Relaxed point defects in LaMnSb2 (P4/nmm)

Each is one defect in a periodic cell, named by the atoms that it adds and removes. Nearby atoms may have rearranged, and its site needn't be the most stable one. Unless it was free, the lattice is the bulk crystal's, which may come from another functional.

One Mn vacancy (La20Mn19Sb40, net moment 3.8 μB), relaxed in r2SCAN:
79
Lattice="-4.3708 8.7415 0 8.7415 4.3708 0 -4.3708 13.1123 -22.4306" pbc="T T T"
Sb -3.281 16.39 -22.413
Sb 1.092 16.384 -22.415
Sb -5.461 18.567 -22.426
Sb -1.093 18.583 -22.428
Sb 3.288 18.575 -22.414
Sb -7.648 20.77 -22.413
Sb -3.275 20.763 -22.413
Sb 1.092 20.762 -22.427
Sb -5.463 22.945 -22.411
Sb -1.103 22.946 -22.414
La -3.251 14.204 -19.809
La 1.066 14.206 -19.808
La -3.277 18.576 -19.831
La 1.073 18.571 -19.843
La 1.112 22.951 -19.843
Sb -5.469 16.367 -18.626
Sb 3.277 16.391 -18.649
Sb -1.089 20.784 -18.625
Sb -1.094 16.408 -18.522
Sb -5.463 20.744 -18.526
Mn -3.316 11.999 -16.829
Mn 3.326 14.225 -16.818
Mn -3.299 16.429 -16.818
Mn 1.131 16.412 -16.828
Mn -5.442 18.528 -16.829
Mn -1.113 18.624 -16.827
Mn 3.229 18.556 -16.817
Mn -3.259 20.723 -16.818
Mn 1.093 20.76 -16.823
Sb -3.295 14.204 -15.123
Sb 1.11 14.206 -15.123
Sb -3.254 9.829 -15.021
Sb -3.278 18.575 -14.996
Sb 1.07 18.581 -15.019
La -1.092 12.046 -13.837
La 3.273 12.039 -13.803
La -5.459 16.371 -13.802
La -1.094 16.363 -13.837
La 3.279 16.39 -13.816
Sb -1.093 9.844 -11.232
Sb 3.278 9.823 -11.233
Sb -3.277 12.017 -11.233
Sb 1.085 12.023 -11.231
Sb 5.463 12.02 -11.218
Sb -5.472 14.203 -11.219
Sb -1.092 14.204 -11.235
Sb 3.286 14.205 -11.219
Sb -3.271 16.39 -11.232
Sb 1.092 16.395 -11.232
La 1.092 9.835 -8.65
La -3.275 9.835 -8.646
La 5.46 9.834 -8.645
La -3.279 14.204 -8.65
La 1.092 14.207 -8.649
Sb -1.093 7.649 -7.406
Sb 3.276 7.648 -7.405
Sb -1.093 12.021 -7.405
Sb 3.277 12.02 -7.404
Sb 3.277 16.391 -7.404
Mn -1.092 5.464 -5.607
Mn 3.278 5.463 -5.607
Mn -3.277 7.649 -5.608
Mn 1.092 7.648 -5.608
Mn 5.463 7.649 -5.608
Mn -1.093 9.834 -5.608
Mn 3.278 9.834 -5.607
Mn -3.278 12.02 -5.608
Mn 1.092 12.02 -5.608
Mn 3.279 14.205 -5.606
Sb 1.093 5.463 -3.81
Sb 5.464 5.463 -3.811
Sb -3.276 9.833 -3.81
Sb 1.092 9.835 -3.811
Sb 5.465 9.835 -3.811
La -1.091 3.274 -2.57
La -1.091 7.648 -2.566
La 3.277 7.652 -2.57
La -1.094 12.019 -2.567
La 3.279 12.019 -2.565
